Relaxed surfaces of La3Li3RuPd2 (P-62m)

Miller indices refer to the conventional cell with roughly a = 7.5 Å, c = 4.4 Å. A slab's termination, or an adsorbate's site, needn't be the most stable one. Unless it was free, the lattice is the bulk crystal's, which may come from another functional.

A (10-11) slab (18 La, 18 Li, 12 Pd and 6 Ru atoms), relaxed in r2SCAN+rVV10 with the first 20 atoms held:
54
Lattice="8.3533 0 0 2.374 12.8076 0 0 0 26.4427" pbc="T T F"
Li 7.248 5.464 11.421
Li 4.258 11.868 11.421
La 4.662 0.684 11.843
La 1.672 7.088 11.843
Li 8.146 0.813 12.261
Li 5.156 7.217 12.261
Pd 6.551 3.058 12.621
Pd 3.561 9.462 12.621
Ru 2.374 1.108 13.221
La 1.23 3.559 13.221
Ru 7.738 7.512 13.221
La 6.594 9.963 13.221
Pd 3.561 5.562 13.822
Pd 8.925 11.966 13.822
Li 4.258 2.898 14.182
Li 9.622 9.302 14.182
La 6.594 5.486 14.599
La 3.604 11.89 14.599
Li 4.258 0.169 15.022
Li 1.269 6.572 15.022
Li 4.436 4.111 7.792
La 7.464 6.543 8.246
La 1.87 0.006 8.376
Li 8.116 12.545 8.505
Li 2.639 6.257 8.562
Pd 4.245 1.957 9.274
Pd 9.625 8.447 9.27
Ru 5.457 6.403 9.416
La 7.294 2.717 9.614
La 4.453 8.834 9.561
Ru 8.371 0.288 9.733
Pd 1.238 4.587 10.159
Pd 6.534 10.922 10.214
Li 1.915 1.982 10.643
Li 7.276 8.257 10.701
La 9.574 10.716 10.979
La 4.113 4.337 11.058
La 7.152 1.918 15.41
La 4.017 8.057 15.686
Li 2.216 1.94 15.765
Li 7.332 8.378 15.956
Pd 0.821 4.251 16.162
Pd 5.736 10.636 16.259
Ru 9.948 8.703 16.652
La 8.614 11.356 16.717
Pd 0.379 0.389 17.226
Ru 4.799 1.82 17.171
La 3.908 4.166 17.156
Pd 6.028 6.369 17.221
Li 7.283 4.015 17.936
Li 3.341 10.526 17.903
La 9.292 6.973 18.011
La 3.118 0.451 18.241
Li 6.889 1.213 18.927
